Relaxed structures: amorphous La38Al30Hf17Nb15 oxide

A learned potential made each cell by melting and quenching, and DFT then relaxed it at 0 K.

A cell of the glass, with its volume free (Al11Hf6La14Nb5O62), relaxed in r2SCAN+rVV10:
98
Lattice="11.1701 0 0 0 11.1701 0 0 0 11.1701" pbc="T T T"
O 7.396 3.576 0.139
Nb 6.769 1.665 0.171
O 1.263 3.228 0.28
O 10.955 9.043 0.454
O 5.94 11.087 0.596
O 3.179 10.339 0.692
O 8.471 0.952 0.869
La 3.161 5.953 1.316
O 0.827 6.131 1.285
O 9.473 4.922 1.471
O 6.138 5.238 1.587
La 7.018 7.441 1.652
O 6.426 2.234 2.024
Al 1.607 2.879 1.998
Al 10.611 9.199 2.149
O 3.095 3.803 2.198
Hf 7.802 4.022 2.189
Al 5.686 10.61 2.244
Al 10.968 5.176 2.329
O 9.314 7.95 2.304
O 10.103 10.863 2.379
O 5.25 8.897 2.477
Hf 2.649 10.659 2.459
Al 8.666 0.684 2.633
O 1.685 1.217 2.638
O 1.022 9.437 2.938
O 0.429 3.689 2.998
O 4.457 0.358 3.136
O 7.266 10.625 3.054
O 8.782 2.407 3.227
La 4.753 2.831 3.421
O 7.982 5.868 3.356
O 3.354 7.007 3.496
O 10.781 6.081 3.875
Al 9.346 7.168 3.946
Al 4.329 8.394 3.877
O 6.81 3.727 4.227
O 3.076 9.597 4.309
La 0.086 0.069 4.47
O 8.983 0.324 4.615
O 10.293 8.605 4.627
La 1.408 7.785 4.794
Al 7.535 10.534 4.813
Al 7.413 5.309 4.963
O 5.36 8.705 5.25
Hf 8.16 2.311 5.29
La 11.052 4.147 5.336
O 8.257 7.091 5.398
O 6.694 0.704 5.585
O 4.309 2.272 5.655
O 2.279 4.389 5.677
O 8.675 4.313 5.775
La 4.21 11.044 5.913
O 1.903 1.304 5.955
O 10.134 2.089 5.965
O 6.115 5.786 6.074
O 7.609 9.59 6.302
Hf 6.543 7.667 6.499
O 0.674 9.72 6.534
Nb 2.801 2.928 6.6
O 10.706 5.814 6.942
La 9.746 8.557 6.964
O 2.001 7.261 7.182
O 7.427 2.435 7.295
Hf 7.38 0.189 7.745
La 0.2 0.83 7.701
O 3.142 10.156 7.807
O 5.295 0.657 7.941
O 1.326 2.921 8.026
O 3.973 3.506 8.007
La 8.436 4.816 8.122
Al 0.748 6.307 8.07
O 8.023 7.23 8.075
O 9.315 10.819 8.076
O 5.486 7.662 8.212
Nb 1.754 9.012 8.404
Hf 5.693 2.584 8.551
La 3.942 5.944 8.563
O 0.016 7.731 8.847
O 6.764 9.844 8.924
O 6.326 4.472 9.049
O 1.621 5.261 9.182
O 0.789 10.36 9.298
O 7.425 1.262 9.537
Nb 7.006 8.068 9.646
O 2.856 8.201 9.642
O 10.725 1.941 9.682
O 10.246 4.721 9.662
Nb 0.537 3.548 9.772
La 4.462 10.216 9.973
O 5.123 2.157 10.406
O 7.48 6.318 10.636
La 9.838 10.792 10.618
O 4.529 5.483 10.684
O 8.479 8.73 10.654
Al 6.257 4.958 10.872
O 5.651 8.256 10.911
La 10.23 6.945 11.01

A cell of the glass, with its volume free (Al11Hf6La13Nb6O63), relaxed in r2SCAN+rVV10:
99
Lattice="11.0771 0 0 0 11.0771 0 0 0 11.0771" pbc="T T T"
O 9.535 5.371 0.038
Hf 1.015 0.164 0.099
O 10.056 1.316 0.068
O 1.52 2.099 0.076
O 5.21 4.3 0.29
O 5.044 9.057 0.311
Al 0.449 8.418 0.457
O 7.715 7.52 0.794
O 2.986 6.43 0.883
Hf 8.13 1.12 0.969
O 1.822 9.346 0.972
Al 3.56 9.822 0.973
O 6.074 1.477 1.05
La 10.785 3.434 1.133
O 10.076 8.249 1.451
O 8.366 10.218 1.647
Nb 8.954 6.122 1.677
O 5.447 6.573 1.94
O 3.438 0.19 2.022
O 7.804 4.757 2.016
O 0.151 10.83 2.149
Al 4.909 1.082 2.396
O 9.055 1.945 2.546
O 10.579 5.503 2.491
Nb 3.552 6.819 2.634
O 3.912 8.794 2.575
La 6.375 8.775 2.705
Nb 9.862 9.817 2.949
O 0.574 2.855 3.131
O 4.582 2.572 3.287
O 8.262 7.053 3.417
La 5.973 4.652 3.523
O 3.556 5.157 3.537
O 5.779 11.026 3.471
O 2.032 7.319 3.642
Al 10.338 1.875 3.77
La 2.193 9.918 3.812
O 10.669 8.533 4.049
La 1.084 5.1 4.302
O 5.291 7.248 4.298
O 8.276 9.568 4.251
O 10.24 0.19 4.424
Al 3.501 2.501 4.689
O 2.906 0.859 4.906
Nb 9.224 7.378 5.008
O 7.55 4.147 5.222
O 10.22 2.657 5.361
O 10.243 5.967 5.42
O 2.258 3.445 5.575
La 5.488 0.427 5.707
O 4.026 9.186 5.713
O 7.794 1.321 5.889
Al 8.577 2.909 5.866
Hf 8.803 10.649 5.937
O 4.774 2.59 5.971
Nb 4.697 7.297 6.043
O 7.686 6.857 6.128
O 5.373 5.403 6.196
O 1.457 10.176 6.292
O 3.031 6.453 6.444
O 9.414 8.695 6.549
La 1.035 1.453 6.576
Al 3.003 9.805 7.007
Hf 7.112 4.959 7.134
O 7.185 10.073 7.166
O 10.102 0.177 7.331
La 3.785 4.135 7.376
O 8.538 3.551 7.537
O 5.603 7.788 7.594
O 0.626 6.757 7.747
O 3.879 0.037 7.773
Hf 7.74 8.105 7.823
Al 2.317 6.972 7.982
O 2.641 8.646 8.238
La 0.195 9.206 8.203
O 2.553 2.495 8.521
O 10.969 3.042 8.647
O 7.802 6.131 8.583
O 5.939 4.036 8.681
La 9.2 1.616 8.926
La 10.181 5.536 8.909
O 1.252 0.354 9.085
O 9.36 8.143 9.139
Al 3.09 0.889 9.174
O 3.176 5.999 9.182
La 5.589 10.349 9.545
O 4.793 1.665 9.63
Al 1.314 2.985 9.652
O 6.962 8.543 9.675
O 7.878 10.928 10.305
Nb 5.903 2.994 10.363
O 1.15 4.553 10.406
O 0.809 7.201 10.392
O 3.208 10.845 10.55
O 7.776 2.674 10.598
Al 2.065 6.008 10.564
O 10.722 9.764 10.585
La 5.633 6.705 10.739
Hf 8.649 9.048 10.829

A cell of the glass, with its volume free (Al11Hf6La14Nb5O62), relaxed in r2SCAN+rVV10:
98
Lattice="11.1139 0 0 0 11.1139 0 0 0 11.1139" pbc="T T T"
Al 1.644 1.264 0.178
O 4.658 4.145 0.214
O 7.304 4.902 0.494
O 7.61 8.48 0.472
O 2.001 2.96 0.725
Al 0.219 3.308 0.661
O 1.474 8.303 0.707
O 10.22 9.997 0.713
La 9.19 6.16 0.98
Al 1.827 6.541 1.241
O 1.684 0.062 1.375
O 8.501 0.39 1.37
La 7.656 2.805 1.562
Al 2.307 9.567 1.673
O 4.033 9.63 1.734
Nb 8.475 9.381 1.838
La 5.323 7.621 1.929
O 3.322 6.478 2.073
O 9.886 8.007 2.057
O 0.446 5.909 2.248
O 5.715 2.263 2.264
O 10.92 3.1 2.352
La 3.958 4.106 2.553
O 6.863 9.85 2.78
La 5.09 0.231 2.958
La 10.764 0.599 3.028
O 7.547 7.433 2.957
O 8.616 4.541 3.06
Al 0.503 4.454 3.306
O 5.705 5.363 3.288
O 1.767 9.259 3.349
O 9.53 9.896 3.676
O 3.368 1.875 3.777
O 2.103 4.52 3.944
Hf 7.38 5.836 4.15
La 10.909 7.954 4.121
O 4.61 8.182 4.21
O 8.906 1.964 4.387
Al 3.077 8.997 4.481
Al 9.169 3.705 4.563
O 10.752 4.385 4.856
O 0.903 0.791 4.954
La 7.567 8.995 5.047
O 6.453 0.313 5.051
O 9.116 7.018 5.088
O 3.688 10.569 5.137
Nb 2.64 1.314 5.359
Al 7.926 1.108 5.578
O 7.926 4.387 5.618
O 2.498 7.905 5.771
O 6.588 6.711 5.859
O 4.076 5.394 6.136
Hf 4.698 7.325 6.091
La 1.746 5.195 6.165
Al 5.252 10.898 6.278
O 8.786 10.876 6.29
O 2.207 2.877 6.352
O 5.73 9.188 6.435
O 4.416 1.419 6.512
O 10.953 9.291 6.729
O 7.396 2.002 7.004
La 5.263 3.614 7.014
La 8.719 6.053 7.277
O 2.265 0.362 7.384
O 8.412 8.526 7.494
O 11.056 6.123 7.593
Nb 9.556 9.972 7.775
La 1.885 9.092 7.868
La 0.617 2.115 8.01
O 4.299 7.793 8.036
O 9.721 3.65 8.079
O 5.466 10.988 8.127
O 9.699 0.988 8.48
Nb 3.801 0.695 8.575
Nb 8.3 2.611 8.551
O 6.937 3.963 8.737
O 1.577 4.121 8.715
O 4.235 5.113 8.93
O 4.458 2.495 8.996
O 7.225 6.582 9.1
O 2.009 7.151 9.084
La 6.422 8.775 9.083
Al 3.702 6.775 9.346
O 11.056 9.883 9.395
Hf 0.533 5.765 9.476
O 8.332 10.192 9.461
O 3.344 10.342 9.579
O 2.289 1.653 9.731
Hf 3.139 3.714 10.119
Hf 6.057 5.294 10.144
O 8.191 2.025 10.375
O 10.507 7.23 10.378
Hf 9.414 0.318 10.581
O 4.972 7.065 10.572
O 10.565 4.528 10.835
O 2.09 5.489 10.936
Al 11.11 8.796 10.871
O 11.017 1.662 11.051

A cell of the glass, with its volume free (Al10Hf6La14Nb6O63), relaxed in r2SCAN+rVV10:
99
Lattice="11.0486 0 0 0 11.0486 0 0 0 11.0486" pbc="T T T"
Nb 2.815 0.317 0.047
O 7.151 0.08 0.193
La 10.817 1.87 0.304
O 4.135 5.848 0.351
O 8.84 3.074 0.492
O 1.44 3.556 0.745
O 10.868 6.169 0.714
Hf 10.184 8.135 1.133
O 9.4 9.994 1.102
O 8.238 7.288 1.151
O 1.327 0.43 1.284
O 6.53 4.867 1.432
O 3.31 9.91 1.351
O 1.095 8.531 1.501
La 6.762 2.314 1.572
La 5.646 9.98 1.64
La 9.055 4.964 1.896
O 5.638 7.403 2.039
Hf 4.76 5.46 2.258
O 8.639 0.922 2.613
O 10.728 2.876 2.587
Nb 1.536 3.565 2.596
O 2.649 5.134 2.626
Al 7.302 7.529 2.6
Hf 1.62 10.01 2.736
O 5.364 0.917 2.842
O 2.694 2.145 2.861
Al 9.141 10.273 2.992
O 5.055 3.567 3.23
O 9.773 8.329 3.211
O 7.409 9.211 3.212
O 8.115 3.38 3.46
O 10.89 10.748 3.523
Al 9.395 2.182 3.561
O 10.828 5.605 3.615
Al 4.272 1.994 3.665
O 7.843 6.322 3.708
O 3.285 10.54 3.973
O 4.549 6.277 4.17
O 1.628 8.703 4.356
La 1.989 6.203 4.61
O 1.408 3.644 4.737
Hf 9.673 6.838 4.67
O 8.745 10.535 4.924
La 6.599 4.18 4.996
Al 7.597 9.205 5.029
Al 10.583 0.215 5.232
O 9.952 1.909 5.207
O 3.762 2.078 5.401
Al 5.127 7.376 5.411
O 1.394 0.483 5.556
Al 2.004 2.232 5.618
O 5.97 8.917 5.586
Nb 2.757 9.792 5.578
O 8.689 5.314 5.893
O 3.545 7.956 6.036
O 8.521 8.031 6.028
O 6.293 2.103 6.057
O 0.15 6.899 6.065
O 6.085 6.22 6.313
La 10.693 4.22 6.703
Al 4.794 1.462 6.84
O 3.825 10.871 6.816
O 10.313 10.854 6.955
La 8.185 1.051 7.079
O 2.266 5.364 7.098
O 1.518 9.154 7.172
O 1.449 2.575 7.28
Nb 7.679 6.241 7.411
O 8.912 3.147 7.726
Hf 2.275 7.256 7.674
La 10.106 8.655 7.786
O 9.578 6.273 8.125
La 1.244 0.328 8.152
O 5.921 0.633 8.233
O 4.176 2.442 8.288
La 5.451 9.328 8.43
O 7.032 4.94 8.547
O 7.112 7.623 8.527
O 8.121 9.984 8.646
O 3.844 7.481 8.775
La 2.463 3.872 9.071
O 0.078 4.306 9.283
O 1.197 6.912 9.329
Al 5.321 1.742 9.469
O 8.776 1.425 9.597
Hf 8.206 3.481 9.603
O 2.719 10.113 9.754
Nb 10.472 6.022 9.908
O 10.647 10.795 9.868
O 1.886 1.651 10.03
O 9.936 8.017 10.13
O 6.41 2.886 10.165
Nb 8.721 10.684 10.261
O 8.736 5.324 10.43
O 5.327 8.717 10.636
La 6.421 6.513 10.651
O 4.542 1.102 10.951
La 2.98 7.83 11

A cell of the glass, with its volume free (Al11Hf7La14Nb5O64), relaxed in r2SCAN+rVV10:
101
Lattice="11.004 0 0 0 11.004 0 0 0 11.004" pbc="T T T"
O 5.409 10.902 0.03
O 5.679 5.26 0.147
O 0.073 4.887 0.157
O 1.626 10.707 0.379
Al 5.746 1.592 0.589
O 0.553 7.911 0.589
Hf 9.89 6.485 0.654
O 6.051 7.693 0.705
Nb 10.759 9.886 0.704
Al 0.399 3.297 0.816
O 9.094 10.728 0.917
Al 5.18 9.326 1.016
O 4.404 2.544 1.177
O 10 2.451 1.326
O 8.238 5.409 1.366
O 9.036 8.255 1.356
O 7.248 1.624 1.543
Nb 6.354 5.9 1.916
O 6.665 9.772 2.015
O 1.591 3.569 2.069
La 2.431 7.315 2.22
O 3.898 9.248 2.262
O 4.512 6.171 2.536
O 0.343 9.959 2.461
O 10.835 5.989 2.657
Al 7.991 8.624 2.845
La 2.513 0.146 2.925
La 8.674 3.436 3.036
O 6.373 4.386 3.123
La 4.006 3.726 3.22
O 6.912 7.245 3.168
Hf 6.981 0.456 3.321
Al 0.832 4.618 3.282
O 5.094 1.227 3.459
O 2.228 5.54 3.748
O 8.764 1.146 3.763
O 9.451 8.236 3.903
Al 9.985 6.637 4.097
O 2.918 1.967 4.287
O 10.79 3.735 4.349
O 7.463 9.737 4.271
La 5.2 8.525 4.438
O 8.741 5.516 4.49
O 2.718 7.977 4.679
La 9.877 10.345 4.747
O 1.134 0.017 4.841
O 4.014 10.549 5.189
O 6.572 1.142 5.438
O 8.427 3.324 5.414
Nb 4.607 1.331 5.452
O 4.905 3.384 5.544
O 10.961 6.255 5.555
La 6.689 5.128 5.669
Hf 2.1 6.331 5.729
La 0.885 2.182 5.857
O 2.042 4.215 5.896
Al 9.68 4.604 5.874
O 6.191 7.348 6.063
Al 7.921 1.948 6.333
O 3.952 5.706 6.508
La 2.152 9.714 6.497
O 9.267 0.882 6.676
O 3.224 1.931 6.79
O 10.602 9.549 6.928
Nb 3.534 3.927 7.061
O 10.648 3.793 7.162
O 8.521 5.472 7.179
O 1.784 7.582 7.26
O 7.209 2.915 7.616
La 9.7 7.443 7.708
Al 6.064 7.99 7.689
O 4.686 9.109 7.701
O 5.325 0.746 7.906
O 0.763 0.939 8.034
O 7.65 8.668 8.127
Hf 9.951 10.903 8.333
O 2.239 4.191 8.511
Al 5.964 2.206 8.563
O 4.871 3.651 8.55
O 0.209 6.134 8.921
O 5.8 6.749 8.934
O 2.4 10.128 8.889
Hf 0.167 4.186 9.035
Hf 4.398 10.458 9.173
O 8.257 0.29 9.385
La 7.475 4.807 9.387
La 1.875 7.73 9.566
O 10.234 9.206 9.666
Nb 1.631 0.813 9.778
O 3.431 1.341 9.802
O 9.381 3.25 9.766
O 8.777 6.707 10.013
O 6.597 2.351 10.22
O 10.648 0.657 10.272
O 1.253 2.719 10.383
O 4.295 8.735 10.422
La 7.811 9.058 10.406
La 3.554 3.915 10.526
Al 4.961 6.935 10.48
O 3.267 6.334 10.831
Hf 8.743 1.603 10.881

A cell of the glass, with its volume free (Al11Hf6La13Nb6O63), relaxed in r2SCAN+rVV10:
99
Lattice="10.9677 0 0 0 10.9677 0 0 0 10.9677" pbc="T T T"
O 1.7 8.39 0.019
O 5.079 9.985 0.047
La 9.876 0.915 0.105
O 9.863 8.273 0.512
O 4.99 4.37 0.559
La 7.894 4.471 0.763
O 2.642 2.439 0.854
O 6.138 7.024 0.958
Al 2.797 7.242 1.067
La 0.813 3.897 1.204
Al 2.132 0.645 1.267
Hf 4.753 2.42 1.285
O 6.828 2.37 1.475
Al 0.33 8.371 1.474
Al 5.176 5.79 1.736
O 0.579 1.432 1.757
La 7.783 8.446 1.848
Al 4.778 9.935 1.751
O 1.252 6.874 1.899
O 1.323 9.954 1.923
O 3.835 0.491 2.032
O 3.607 8.622 1.976
O 8.903 0.428 2.344
O 3.521 5.984 2.294
O 9.195 3.389 2.459
O 6.172 9.708 2.722
O 6.319 5.198 2.883
Nb 7.948 1.902 3.115
O 10.419 8.756 3.051
Al 2.383 9.128 3.135
O 4.531 3.048 3.171
O 1.223 4.441 3.436
O 9.808 6.239 3.438
La 10.945 0.182 3.816
Nb 2.326 5.887 3.944
O 6.528 1.084 4
O 2.189 7.743 4.205
O 7.889 8.004 4.251
O 2.315 10.351 4.337
O 7.579 3.394 4.516
Hf 5.761 4.11 4.484
Nb 9.698 7.739 4.539
La 3.789 1.286 4.687
O 9.423 1.764 4.677
La 9.959 4.271 4.719
O 3.93 5.37 4.876
O 4.982 8.099 5.013
La 6.694 9.969 5.239
O 9.409 9.884 5.276
O 1.563 1.725 5.45
O 1.365 5.697 5.778
O 0.227 8.297 5.966
O 4.613 10.62 5.967
O 4.765 3.069 6.073
O 6.41 5.303 6.119
O 9.579 6.32 6.058
Nb 5.145 6.764 6.225
Al 8.796 1.814 6.316
La 2.928 9.108 6.32
O 7.301 1.098 6.834
O 8.755 3.423 7.044
La 2.914 4.242 7.121
O 3.556 6.779 7.142
Hf 10.202 9.724 7.117
O 10.01 0.864 7.224
Hf 1.055 1.524 7.341
O 0.452 3.465 7.278
Hf 0.288 6.654 7.275
O 6.175 7.698 7.497
O 1.227 10.404 7.482
O 8.15 9.692 7.581
La 6.26 3.058 8.011
La 8.066 6.237 7.955
O 2.847 1.984 8.14
O 9.855 7.991 8.241
O 1.539 7.886 8.33
O 4.817 4.786 8.627
O 10.366 5.457 8.642
Nb 7.592 0.134 8.654
O 5.783 0.132 8.785
Hf 9.944 3.509 8.794
O 3.525 9.658 8.841
O 8.408 1.757 9.312
O 7.804 4.392 9.366
Nb 1.656 9.399 9.423
O 0.552 2.061 9.524
O 10.747 9.971 9.564
Al 4.278 0.082 9.805
La 5.473 8.005 9.774
Al 2.495 2.262 9.909
O 2.452 4.102 9.867
O 7.798 7.568 9.892
Al 9.254 8.638 9.864
Al 3.959 4.934 10.138
O 4.479 1.838 10.238
O 8.252 10.172 10.252
O 2.406 0.256 10.464
O 3.707 6.593 10.667
O 9.907 3.598 10.884
